Relaxed structures from a DFT study of interstitial H in amorphous In-Ga oxide (In:Ga = 2:1)

They can include metastable forms and reference structures, such as a clean host or a free molecule. Learned potentials proposed many of the starting structures, and made any amorphous part.

A periodic cell (Ga24HIn48O108, charge +1), relaxed in r2SCAN:
181
Lattice="13.2815 0 0 0 13.2815 0 0 0 13.2815" pbc="T T T"
O 8.402 4.809 0.123
O 10.095 8.445 0.119
O 3.266 0.608 0.158
O 5.492 3.89 0.195
In 10.066 6.222 0.248
O 12.783 9.171 0.161
Ga 7.076 11.985 0.175
Ga 1.746 1.681 0.272
In 0.158 11.143 0.269
O 8.832 12.653 0.334
In 8.581 1.453 0.398
In 3.649 11.959 0.382
In 12.018 0.806 0.529
In 4.908 1.865 0.533
Ga 12.67 4.154 0.623
In 3.236 4.91 0.575
O 6.99 7.668 0.587
In 3.332 8.648 0.552
O 4.416 6.667 0.712
O 0.078 2.407 0.772
O 2.184 10.623 0.893
O 2.906 2.91 1.215
Ga 7.021 4.307 1.246
O 5.509 12.082 1.19
O 10.439 1.881 1.284
O 12.117 6.706 1.274
In 8.518 8.73 1.544
O 11.684 12.311 1.586
O 7.679 10.698 1.675
O 7.619 2.625 1.806
In 11.751 8.727 1.925
O 4.727 9.24 1.926
In 9.55 11.789 2.174
O 11.958 4.265 2.314
O 9.631 6.852 2.251
O 2.082 8.08 2.27
In 5.629 7.344 2.37
O 2.576 5.121 2.509
O 13.192 10.418 2.523
O 5.077 1.455 2.574
O 6.669 5.452 2.636
O 10.069 9.734 2.704
In 5.801 10.778 2.81
In 1.975 10.083 2.936
In 10.706 2.814 3.12
O 8.818 0.196 3.209
Ga 2.735 3.298 3.159
In 7.011 1.213 3.269
Ga 12.386 11.906 3.332
O 2.307 1.345 3.423
In 11.428 5.964 3.366
Ga 2.61 6.718 3.389
O 7.269 8.224 3.401
O 3.591 11.428 3.582
In 3.982 0.171 3.777
In 8.294 6.298 3.762
O 9.653 4.64 3.927
O 11.933 7.951 3.939
O 4.357 6.929 3.998
O 6.188 12.637 4.02
O 12.263 1.676 4.096
O 10.736 11.738 4.166
O 1.237 3.421 4.289
O 4.211 3.705 4.314
O 0.467 12.574 4.358
Ga 0.806 1.489 4.48
O 1.383 6.52 4.744
O 5.814 10.102 4.804
O 6.93 2.451 4.934
In 10.573 9.518 4.878
O 9.945 2.193 5.044
O 1.886 9.724 4.972
In 9.673 0.043 5.1
In 5.116 5.439 5.236
Ga 7.351 8.922 5.184
Ga 0.826 4.835 5.336
O 12.275 5.21 5.257
O 9.064 7.819 5.286
Ga 5.142 2.536 5.402
In 8.532 3.697 5.528
O 7.238 5.486 5.519
In 0.28 8.177 5.477
O 8.219 10.598 5.525
O 12.632 10.066 5.559
In 3.774 10.642 5.643
Ga 0.755 11.218 5.65
Ga 6.716 11.789 5.563
O 4.455 0.892 5.698
Ga 11.8 1.904 5.935
O 0.423 1.533 6.344
O 11.083 0.34 6.584
O 2.196 11.911 6.585
O 8.137 12.877 6.555
Ga 11.482 5.705 6.843
O 3.858 6.035 6.796
O 11.909 7.559 6.816
O 6.825 8.201 6.838
O 5.095 3.657 6.873
O 4.144 9.153 6.946
O 10.344 10.067 6.939
O 5.366 11.689 6.88
O 9.746 5.064 6.976
O 1.302 4.485 7.083
In 8.324 6.723 7.114
O 11.656 3.234 7.277
O 1.434 7.92 7.312
Ga 8.908 11.132 7.325
Ga 3.242 7.66 7.363
O 8.362 2.849 7.567
In 4.717 0.203 7.737
In 1.262 0.165 7.752
In 3.276 4.328 7.902
Ga 11.012 8.752 7.974
O 2.975 1.265 8.128
In 5.861 9.644 8.069
O 13.061 11.95 8.135
Ga 10.017 3.461 8.213
In 8.376 0.785 8.381
In 0.156 3.307 8.449
In 6.509 3.578 8.484
In 11.502 0.022 8.578
O 6.265 1.38 8.563
O 7.328 5.605 8.647
O 12.203 5.6 8.574
O 9.645 7.65 8.557
O 7.651 10.63 8.566
O 9.706 12.236 8.728
In 0.181 7.25 8.791
O 10.264 1.699 9.13
O 3.983 7.533 9.095
O 12.367 9.04 9.213
O 13.234 1.217 9.253
O 2.104 3.422 9.415
O 4.78 4.541 9.432
In 5.697 6.523 9.506
O 4.851 10.459 9.645
In 0.288 10.76 9.739
O 9.925 4.176 9.944
O 2.163 9.993 10.005
O 4.391 13.115 9.961
O 6.641 8.412 10.105
In 2.973 1.516 10.222
O 1.471 6.443 10.162
In 8.645 8.049 10.328
Ga 3.373 11.486 10.321
O 1.71 12.695 10.325
O 7.976 0.19 10.401
In 8.453 11.44 10.37
O 12.747 3.855 10.458
O 6.815 3.254 10.629
In 11.361 5.599 10.591
In 2.788 8.074 10.657
O 9.667 9.794 10.741
In 6.115 1.006 10.803
In 11.087 2.597 10.983
In 1.466 4.494 11.115
Ga 0.398 0.532 11.188
H 8.783 1.58 11.203
Ga 5.563 9.901 11.246
In 8.235 4.582 11.333
Ga 5.078 4.069 11.354
O 9.394 6.405 11.372
O 12.193 7.307 11.388
O 4.516 2.244 11.454
O 6.191 5.768 11.472
O 12.553 11.021 11.539
O 11.892 0.841 11.685
O 1.51 2.018 11.683
O 9.148 2.256 11.83
O 3.414 4.855 11.826
In 11.363 9.243 11.805
O 6.992 10.932 11.888
O 4.679 8.391 11.963
O 4.046 10.949 11.975
O 1.982 7.949 12.519
O 11.291 4.574 12.654
Ga 5.756 7.045 12.709
O 6.567 0.73 12.913
In 0.216 7.119 13.043
O 0.88 5.062 13.132
O 0.632 13.172 13.154

A periodic cell (Ga24HIn48O108, charge +1), relaxed in HSE06:
181
Lattice="13.2815 0 0 0 13.2815 0 0 0 13.2815" pbc="T T T"
O 8.406 4.807 0.108
O 10.075 8.43 0.124
O 3.265 0.614 0.204
O 5.492 3.868 0.193
In 10.063 6.231 0.246
O 12.763 9.178 0.169
Ga 7.072 11.979 0.171
Ga 1.754 1.7 0.27
In 0.165 11.133 0.264
In 8.597 1.445 0.399
In 3.647 11.964 0.358
O 8.815 12.655 0.363
In 12.022 0.808 0.528
In 4.923 1.849 0.538
Ga 12.671 4.167 0.615
In 3.258 4.899 0.58
O 6.991 7.674 0.589
In 3.332 8.631 0.576
O 4.423 6.662 0.709
O 0.075 2.413 0.751
O 2.197 10.628 0.891
O 2.905 2.917 1.231
Ga 7.029 4.295 1.232
O 5.5 12.049 1.171
O 10.445 1.862 1.316
O 12.132 6.727 1.28
In 8.517 8.728 1.554
O 11.671 12.323 1.587
O 7.681 10.689 1.685
O 7.605 2.602 1.781
In 11.759 8.726 1.933
O 4.742 9.226 1.923
In 9.54 11.788 2.187
O 11.958 4.279 2.307
O 9.637 6.84 2.252
O 2.109 8.099 2.296
In 5.641 7.334 2.366
O 2.592 5.13 2.504
O 13.202 10.429 2.507
O 5.088 1.432 2.57
O 6.697 5.456 2.607
O 10.079 9.732 2.701
In 5.793 10.776 2.803
In 1.977 10.099 2.931
In 10.732 2.826 3.128
O 8.797 0.175 3.233
Ga 2.753 3.315 3.174
In 7.013 1.213 3.273
Ga 12.377 11.904 3.318
In 11.432 5.968 3.362
Ga 2.621 6.72 3.395
O 7.272 8.21 3.401
O 2.329 1.368 3.473
O 3.581 11.442 3.602
In 3.989 0.177 3.79
In 8.298 6.292 3.756
O 9.662 4.642 3.935
O 11.933 7.948 3.936
O 4.374 6.905 3.988
O 6.181 12.635 4.015
O 12.289 1.731 4.121
O 10.731 11.739 4.161
O 1.268 3.45 4.317
O 4.238 3.718 4.317
O 0.448 12.572 4.346
Ga 0.824 1.536 4.509
O 1.39 6.532 4.748
O 5.802 10.103 4.792
O 6.938 2.462 4.922
In 10.585 9.507 4.871
O 9.95 2.193 5.034
O 1.886 9.727 4.958
In 9.678 0.045 5.1
Ga 7.346 8.924 5.178
O 12.281 5.227 5.265
In 5.117 5.446 5.253
O 9.053 7.82 5.28
Ga 5.158 2.549 5.409
Ga 0.829 4.857 5.359
In 8.539 3.696 5.524
O 7.236 5.481 5.505
In 0.283 8.178 5.482
O 12.638 10.056 5.549
O 8.193 10.6 5.536
In 3.765 10.637 5.647
Ga 0.756 11.216 5.613
Ga 6.702 11.787 5.554
O 4.48 0.904 5.702
Ga 11.803 1.915 5.946
O 0.428 1.532 6.365
O 11.092 0.344 6.571
O 2.172 11.898 6.581
O 8.147 12.88 6.552
Ga 11.477 5.712 6.849
O 3.856 6.038 6.802
O 11.902 7.56 6.795
O 6.817 8.211 6.83
O 5.089 3.656 6.886
O 10.337 10.064 6.917
O 5.355 11.699 6.871
O 9.742 5.07 6.977
O 4.137 9.156 6.958
O 1.302 4.481 7.103
In 8.309 6.73 7.101
O 11.662 3.242 7.289
O 1.433 7.896 7.314
Ga 8.903 11.13 7.315
Ga 3.243 7.662 7.383
O 8.36 2.858 7.566
In 4.723 0.217 7.735
In 1.253 0.143 7.757
In 3.28 4.342 7.913
Ga 11.009 8.748 7.951
O 2.962 1.229 8.137
In 5.863 9.656 8.057
Ga 10.012 3.473 8.208
O 13.055 11.952 8.18
In 8.37 0.786 8.371
In 0.172 3.273 8.449
In 6.507 3.586 8.488
O 9.614 7.681 8.529
In 11.494 0.01 8.557
O 6.27 1.388 8.561
O 7.295 5.617 8.616
O 12.17 5.644 8.592
O 7.647 10.63 8.558
O 9.703 12.231 8.719
In 0.179 7.25 8.794
O 10.261 1.687 9.1
O 3.958 7.503 9.121
O 13.222 1.211 9.248
O 12.37 9.03 9.18
O 2.11 3.424 9.418
O 4.782 4.545 9.436
In 5.693 6.526 9.521
O 4.842 10.434 9.637
In 0.271 10.735 9.748
O 4.405 13.109 9.941
O 9.932 4.156 9.953
O 2.151 9.995 10.013
O 6.647 8.398 10.114
In 2.978 1.505 10.216
O 1.443 6.47 10.196
In 8.648 8.049 10.311
Ga 3.373 11.488 10.304
O 1.722 12.702 10.329
O 7.969 0.177 10.379
O 12.743 3.847 10.445
In 8.445 11.432 10.352
O 6.825 3.273 10.626
In 11.362 5.586 10.609
In 2.779 8.09 10.676
In 6.119 0.997 10.796
O 9.648 9.791 10.761
In 11.091 2.558 10.928
In 1.466 4.508 11.106
Ga 0.411 0.522 11.199
H 8.799 1.539 11.208
Ga 5.558 9.908 11.243
In 8.237 4.59 11.333
O 9.381 6.403 11.348
O 4.529 2.23 11.428
Ga 5.077 4.061 11.352
O 12.158 7.317 11.399
O 6.174 5.773 11.479
O 12.551 10.988 11.542
O 11.909 0.849 11.692
O 1.528 1.997 11.681
O 9.177 2.207 11.828
O 3.404 4.817 11.84
In 11.335 9.243 11.833
O 6.99 10.939 11.876
O 4.675 8.408 11.974
O 4.052 10.977 11.953
O 1.979 7.959 12.538
O 11.292 4.621 12.665
Ga 5.757 7.061 12.71
O 6.563 0.72 12.901
In 0.202 7.126 13.024
O 0.866 5.074 13.111
O 0.622 13.156 13.154

A periodic cell (Ga24HIn48O108, charge -1), relaxed in r2SCAN:
181
Lattice="13.2815 0 0 0 13.2815 0 0 0 13.2815" pbc="T T T"
O 9.899 8.363 0.042
O 3.296 0.581 0.129
Ga 7.043 12.011 0.14
O 8.259 4.908 0.192
In 8.614 1.469 0.302
O 5.389 3.886 0.265
In 9.925 6.232 0.281
In 3.625 11.929 0.328
O 8.791 12.657 0.334
Ga 1.685 1.549 0.373
In 0.256 11.309 0.36
In 4.894 1.828 0.547
Ga 12.667 4.255 0.639
In 3.218 4.837 0.614
O 6.926 7.63 0.615
In 12.035 0.894 0.737
O 0.051 2.555 0.659
O 4.33 6.652 0.732
In 3.258 8.616 0.669
O 0.687 0.008 0.895
O 2.219 10.595 0.984
O 5.478 12.014 1.148
O 2.832 2.852 1.272
Ga 6.937 4.274 1.291
O 12.219 6.936 1.302
O 10.39 1.904 1.417
In 8.459 8.726 1.569
O 7.528 2.565 1.72
O 7.655 10.688 1.69
O 11.548 12.327 1.679
In 11.815 8.862 1.925
O 4.743 9.179 1.951
In 9.508 11.787 2.173
O 11.971 4.379 2.343
O 9.637 6.854 2.288
In 5.591 7.285 2.399
O 2.061 8.117 2.413
O 2.549 5.118 2.543
O 13.188 10.455 2.5
O 5.033 1.412 2.596
O 6.632 5.417 2.693
O 10.059 9.716 2.665
In 5.759 10.757 2.807
In 1.933 10.137 3.062
O 8.774 0.162 3.232
In 6.989 1.171 3.212
In 10.741 2.894 3.18
Ga 2.703 3.287 3.208
In 11.439 6.052 3.402
O 7.247 8.188 3.403
Ga 12.34 11.926 3.375
O 2.332 1.347 3.526
Ga 2.582 6.697 3.463
O 3.607 11.386 3.59
In 3.959 0.126 3.841
In 8.278 6.277 3.773
O 9.665 4.653 3.961
O 11.942 7.991 3.972
O 6.157 12.596 3.993
O 12.267 1.692 4.107
O 4.341 6.898 4.057
O 10.683 11.702 4.207
O 1.199 3.421 4.322
O 4.195 3.716 4.333
O 0.41 12.584 4.417
Ga 0.794 1.427 4.505
O 6.969 2.459 4.845
O 1.386 6.514 4.847
O 5.785 10.072 4.819
In 10.568 9.527 4.883
In 9.632 0.043 5.102
O 9.966 2.191 5.083
O 1.84 9.772 5.105
Ga 7.324 8.896 5.172
Ga 5.2 2.548 5.346
O 12.273 5.264 5.323
In 5.085 5.441 5.344
O 9.06 7.81 5.284
Ga 0.81 4.812 5.411
In 8.535 3.685 5.534
O 7.239 5.466 5.53
In 0.271 8.21 5.549
O 12.605 10.08 5.477
O 8.194 10.565 5.493
Ga 6.678 11.774 5.552
O 4.561 0.901 5.699
In 3.759 10.624 5.693
Ga 0.662 11.33 5.868
Ga 11.811 1.867 5.962
O 0.431 1.519 6.364
O 2.388 12.117 6.387
O 11.095 0.279 6.544
O 8.066 12.868 6.504
O 5.171 3.658 6.831
O 6.776 8.124 6.786
Ga 11.492 5.729 6.925
O 3.788 5.928 6.907
O 11.906 7.59 6.941
O 10.329 10.07 6.947
O 5.367 11.671 6.903
O 9.762 5.066 6.996
O 4.084 9.054 6.951
O 1.287 4.355 7.14
In 8.313 6.696 7.098
O 11.674 3.211 7.286
Ga 8.834 11.087 7.27
Ga 3.163 7.571 7.433
O 1.361 7.871 7.409
O 8.369 2.841 7.541
O 0.033 11.865 7.649
In 1.459 0.241 7.709
In 4.769 0.256 7.73
In 3.252 4.028 7.891
Ga 10.951 8.792 8.046
In 5.814 9.543 8.04
O 3.123 1.58 8.089
Ga 10.026 3.405 8.184
In 8.377 0.746 8.391
O 6.321 1.425 8.537
In 6.532 3.583 8.489
O 7.622 10.465 8.503
In 11.525 13.046 8.474
In 0.088 3.259 8.556
O 7.257 5.628 8.625
O 9.607 7.631 8.557
O 9.577 12.19 8.625
O 12.235 5.571 8.651
In 0.082 7.329 8.934
O 10.289 1.58 9.027
O 13.174 1.071 9.248
O 3.887 7.501 9.17
O 12.293 9.168 9.314
O 4.718 4.448 9.415
In 5.584 6.449 9.511
O 1.993 3.379 9.555
O 4.852 10.43 9.601
In 0.327 10.926 9.602
O 1.956 12.675 9.676
O 9.914 4.092 9.893
O 2.116 9.963 9.874
H 11.893 11.888 9.862
O 4.498 13.163 9.897
O 6.541 8.351 10.097
Ga 3.385 11.492 10.125
O 7.893 0.061 10.349
In 2.959 1.447 10.262
O 1.362 6.542 10.343
In 8.518 7.907 10.293
In 8.331 11.356 10.289
O 6.757 3.26 10.643
O 12.655 3.731 10.575
O 9.566 9.711 10.648
In 11.307 5.473 10.651
In 2.736 8.164 10.726
In 6.156 1.054 10.804
In 10.923 2.348 10.921
Ga 0.191 0.369 11.064
In 1.396 4.565 11.145
Ga 5.013 4.052 11.348
O 9.326 6.305 11.338
O 12.118 7.297 11.299
Ga 5.474 9.916 11.26
In 8.289 4.393 11.439
O 4.488 2.233 11.485
O 6.059 5.755 11.485
O 0.271 11.846 11.595
O 1.449 1.568 11.718
In 11.129 9.089 11.77
O 3.95 11.009 11.849
O 11.846 0.801 11.902
O 3.349 4.818 11.854
O 6.944 10.875 11.896
O 9.189 2.539 11.975
O 4.602 8.427 12.026
O 1.844 8.198 12.573
Ga 5.679 7.039 12.726
O 11.301 4.842 12.771
O 6.543 0.699 12.904
In 0.153 7.172 12.94
O 0.876 5.166 13.144
O 12.517 9.519 13.226

A periodic cell (Ga24HIn48O108, charge -1), relaxed in HSE06:
181
Lattice="13.2815 0 0 0 13.2815 0 0 0 13.2815" pbc="T T T"
O 9.794 8.313 -0.001
Ga 7.048 12.015 0.126
O 3.299 0.574 0.175
O 8.235 4.882 0.168
In 8.629 1.473 0.316
O 5.37 3.858 0.294
In 9.873 6.216 0.268
In 0.287 11.314 0.336
In 3.647 11.924 0.302
Ga 1.681 1.545 0.368
O 8.779 12.67 0.363
In 4.907 1.804 0.55
O 0.035 2.55 0.637
Ga 12.655 4.251 0.627
In 3.25 4.807 0.626
O 6.909 7.63 0.625
In 12.023 0.896 0.732
O 4.32 6.649 0.735
In 3.249 8.6 0.683
O 0.664 0.008 0.869
O 2.238 10.606 0.973
O 5.488 11.983 1.13
O 2.809 2.844 1.29
Ga 6.929 4.257 1.291
O 12.255 6.993 1.312
O 10.396 1.911 1.443
In 8.46 8.72 1.581
O 7.518 2.545 1.712
O 7.668 10.677 1.707
O 11.526 12.368 1.722
In 11.879 8.893 1.969
O 4.739 9.174 1.953
In 9.505 11.782 2.189
O 11.968 4.396 2.334
O 9.638 6.829 2.279
In 5.595 7.284 2.396
O 2.077 8.133 2.431
O 2.555 5.117 2.535
O 13.221 10.494 2.504
O 5.05 1.385 2.589
O 10.086 9.71 2.646
O 6.652 5.422 2.673
In 5.76 10.752 2.8
In 1.957 10.15 3.057
In 6.996 1.167 3.224
In 10.763 2.911 3.194
Ga 2.706 3.291 3.218
O 8.763 0.14 3.258
In 11.441 6.066 3.383
O 7.25 8.175 3.404
Ga 12.336 11.941 3.383
Ga 2.586 6.693 3.459
O 2.344 1.355 3.571
O 3.607 11.4 3.599
In 3.968 0.133 3.844
In 8.281 6.271 3.771
O 9.666 4.652 3.969
O 4.349 6.871 4.042
O 11.945 7.99 3.98
O 6.158 12.589 3.988
O 12.286 1.745 4.141
O 10.682 11.688 4.222
O 4.214 3.717 4.326
O 1.224 3.437 4.352
O 0.384 12.604 4.442
Ga 0.805 1.456 4.54
O 6.97 2.467 4.839
O 1.384 6.52 4.84
O 5.778 10.072 4.808
In 10.584 9.52 4.885
In 9.644 0.043 5.107
O 9.966 2.19 5.079
O 1.846 9.779 5.091
Ga 7.324 8.896 5.167
Ga 5.205 2.552 5.349
O 12.274 5.273 5.325
In 5.082 5.438 5.346
O 9.051 7.808 5.277
Ga 0.807 4.828 5.427
In 8.537 3.684 5.532
O 7.234 5.463 5.52
O 12.618 10.069 5.478
O 8.174 10.565 5.505
Ga 6.676 11.773 5.544
In 0.286 8.213 5.553
O 4.58 0.901 5.696
In 3.755 10.621 5.693
Ga 0.66 11.334 5.862
Ga 11.812 1.878 5.979
O 0.436 1.524 6.396
O 2.384 12.102 6.387
O 11.096 0.29 6.548
O 8.081 12.867 6.501
O 5.155 3.654 6.837
O 6.781 8.14 6.787
Ga 11.486 5.742 6.923
O 3.789 5.932 6.9
O 11.904 7.593 6.914
O 10.321 10.06 6.932
O 5.367 11.681 6.894
O 9.759 5.075 7.001
O 4.087 9.061 6.961
In 8.302 6.701 7.094
O 1.284 4.359 7.156
O 11.679 3.217 7.304
Ga 8.837 11.085 7.266
Ga 3.178 7.572 7.449
O 1.374 7.852 7.403
O 8.37 2.853 7.539
O 0.038 11.864 7.647
In 1.469 0.221 7.707
In 4.781 0.27 7.725
In 3.249 4.046 7.897
Ga 10.961 8.788 8.028
In 5.824 9.572 8.015
O 3.119 1.562 8.093
Ga 10.025 3.414 8.183
In 8.382 0.745 8.382
O 6.332 1.433 8.525
In 6.525 3.59 8.481
O 9.586 7.66 8.542
O 7.622 10.474 8.502
In 11.529 13.038 8.467
In 0.102 3.226 8.555
O 7.22 5.634 8.594
O 9.583 12.187 8.618
O 12.205 5.622 8.663
In 0.093 7.334 8.92
O 10.284 1.575 9.017
O 3.867 7.469 9.196
O 13.176 1.061 9.254
O 12.325 9.161 9.261
O 4.714 4.453 9.409
In 5.589 6.459 9.531
O 1.994 3.379 9.556
O 4.855 10.401 9.592
In 0.334 10.92 9.588
O 1.977 12.657 9.652
O 9.929 4.076 9.899
O 2.114 9.959 9.885
H 11.903 11.895 9.859
O 4.511 13.159 9.874
O 6.561 8.339 10.136
Ga 3.399 11.483 10.106
In 2.964 1.434 10.249
O 7.88 0.047 10.32
In 8.538 7.912 10.297
In 8.338 11.352 10.275
O 1.328 6.564 10.373
O 6.758 3.27 10.63
O 12.652 3.739 10.556
In 11.304 5.482 10.653
In 2.725 8.173 10.741
O 9.573 9.717 10.662
In 6.159 1.049 10.789
In 10.927 2.335 10.897
Ga 0.184 0.361 11.066
In 1.39 4.575 11.133
Ga 4.993 4.045 11.322
O 9.302 6.275 11.306
O 12.074 7.324 11.328
Ga 5.487 9.907 11.252
In 8.306 4.355 11.429
O 4.497 2.218 11.46
O 6.003 5.752 11.495
O 0.273 11.84 11.575
O 1.472 1.526 11.712
In 11.08 9.088 11.843
O 3.975 11.027 11.827
O 11.846 0.811 11.901
O 3.326 4.767 11.873
O 6.952 10.882 11.883
O 9.213 2.52 11.983
O 4.591 8.437 12.033
O 1.825 8.204 12.589
Ga 5.666 7.046 12.732
O 11.29 4.875 12.777
O 6.539 0.692 12.885
In 0.143 7.149 12.92
O 0.846 5.16 13.118
O 12.447 9.595 13.262

A periodic cell (Ga24In48O108), relaxed in r2SCAN:
180
Lattice="13.2815 0 0 0 13.2815 0 0 0 13.2815" pbc="T T T"
O 9.986 8.372 0.035
O 3.317 0.576 0.114
Ga 7.079 12.024 0.136
O 5.423 3.9 0.25
O 8.281 4.93 0.178
Ga 1.712 1.55 0.323
In 8.632 1.494 0.286
In 9.959 6.233 0.277
In 0.26 11.279 0.264
In 3.681 11.929 0.34
O 8.824 12.682 0.315
In 4.912 1.842 0.516
Ga 12.706 4.242 0.629
In 3.271 4.849 0.594
O 6.971 7.659 0.6
In 3.307 8.621 0.626
In 12.039 0.897 0.697
O 0.085 2.533 0.663
O 4.386 6.663 0.72
O 0.683 13.246 0.684
O 2.229 10.602 0.917
O 2.859 2.859 1.228
O 5.525 12.059 1.169
Ga 6.964 4.293 1.284
O 12.268 6.938 1.322
O 10.413 1.923 1.39
In 8.507 8.741 1.542
O 7.571 2.592 1.721
O 7.69 10.702 1.67
O 11.579 12.341 1.651
In 11.839 8.867 1.909
O 4.763 9.217 1.931
In 9.54 11.798 2.146
O 12.01 4.388 2.33
O 9.677 6.873 2.276
In 5.628 7.322 2.387
O 2.092 8.116 2.356
O 2.572 5.12 2.514
O 13.212 10.462 2.474
O 5.064 1.435 2.566
O 10.091 9.732 2.644
O 6.662 5.443 2.682
In 5.81 10.772 2.804
In 1.966 10.135 3.004
O 8.793 0.164 3.208
In 7.015 1.19 3.194
In 10.761 2.916 3.15
Ga 2.732 3.29 3.17
Ga 12.371 11.938 3.336
In 11.479 6.069 3.387
Ga 2.612 6.708 3.423
O 7.284 8.218 3.391
O 2.339 1.343 3.472
O 3.618 11.408 3.585
In 3.994 0.149 3.792
In 8.31 6.3 3.758
O 9.691 4.674 3.944
O 4.365 6.915 4.027
O 11.972 8.018 3.978
O 6.19 12.623 4.006
O 12.308 1.727 4.079
O 10.723 11.704 4.185
O 1.252 3.424 4.321
O 4.226 3.718 4.296
O 0.43 12.583 4.405
Ga 0.832 1.456 4.5
O 1.42 6.528 4.814
O 5.818 10.091 4.81
O 6.976 2.444 4.854
In 10.595 9.543 4.864
O 9.982 2.207 5.044
O 1.864 9.768 5.041
In 9.653 0.051 5.064
Ga 7.367 8.921 5.163
Ga 5.199 2.546 5.335
O 12.311 5.282 5.305
In 5.108 5.445 5.301
O 9.093 7.827 5.271
Ga 0.85 4.832 5.382
In 8.544 3.695 5.5
O 7.262 5.483 5.516
In 0.317 8.214 5.536
O 8.227 10.597 5.495
O 12.632 10.077 5.556
Ga 6.706 11.778 5.554
O 4.517 0.909 5.683
In 3.766 10.631 5.67
Ga 0.671 11.316 5.826
Ga 11.832 1.901 5.913
O 0.45 1.506 6.359
O 11.133 0.294 6.462
O 2.3 12.017 6.496
O 8.153 12.867 6.554
O 5.169 3.661 6.817
O 6.831 8.163 6.791
Ga 11.528 5.744 6.905
O 3.814 5.953 6.865
O 4.132 9.088 6.936
O 10.355 10.065 6.926
O 5.373 11.699 6.881
O 9.798 5.088 6.974
O 11.971 7.595 6.967
O 1.318 4.39 7.116
In 8.352 6.716 7.084
O 11.693 3.21 7.267
Ga 8.909 11.121 7.285
Ga 3.216 7.598 7.409
O 1.413 7.922 7.405
O 8.389 2.865 7.513
In 1.444 0.238 7.744
In 4.791 0.278 7.72
O 13.199 11.889 7.806
In 3.275 4.084 7.881
Ga 10.997 8.814 8.037
In 5.867 9.582 8.027
O 3.116 1.541 8.092
Ga 10.038 3.45 8.153
In 8.401 0.768 8.383
In 11.541 13.163 8.4
O 6.343 1.442 8.516
In 0.098 3.346 8.534
In 6.551 3.599 8.459
O 9.662 7.641 8.55
O 7.67 10.546 8.503
O 12.282 5.547 8.628
O 7.311 5.633 8.609
O 9.758 12.154 8.703
In 0.119 7.323 8.905
O 10.293 1.611 8.998
O 3.975 7.53 9.13
O 13.143 1.039 9.256
O 12.334 9.203 9.322
O 4.748 4.48 9.395
O 2.01 3.38 9.527
In 5.655 6.471 9.494
O 4.946 10.469 9.601
In 0.479 10.847 9.55
O 1.986 12.636 9.716
O 9.94 4.115 9.873
O 2.245 9.936 9.919
O 4.533 13.182 9.895
O 6.607 8.375 10.093
Ga 3.477 11.506 10.141
O 1.443 6.507 10.247
O 7.924 0.064 10.31
In 2.987 1.447 10.253
In 8.578 7.921 10.287
In 8.392 11.366 10.314
O 6.777 3.271 10.614
O 12.684 3.733 10.566
In 11.345 5.479 10.648
O 9.627 9.719 10.643
In 2.811 8.095 10.708
In 6.192 1.074 10.788
In 10.925 2.383 10.903
Ga 0.168 0.359 11.052
In 1.436 4.574 11.126
Ga 5.043 4.068 11.319
O 9.376 6.319 11.334
O 12.21 7.286 11.265
Ga 5.546 9.909 11.253
In 8.297 4.423 11.421
O 13.223 11.787 11.384
O 4.506 2.251 11.473
O 6.12 5.76 11.467
O 1.455 1.536 11.676
In 11.206 9.077 11.728
O 3.39 4.853 11.83
O 11.827 0.825 11.872
O 9.188 2.563 11.95
O 7.005 10.877 11.905
O 4.039 11.02 11.863
O 4.658 8.419 12.002
O 1.901 8.139 12.541
Ga 5.737 7.037 12.715
O 11.34 4.846 12.766
O 6.57 0.715 12.882
In 0.195 7.164 12.964
O 0.908 5.151 13.123
O 12.593 9.477 13.199
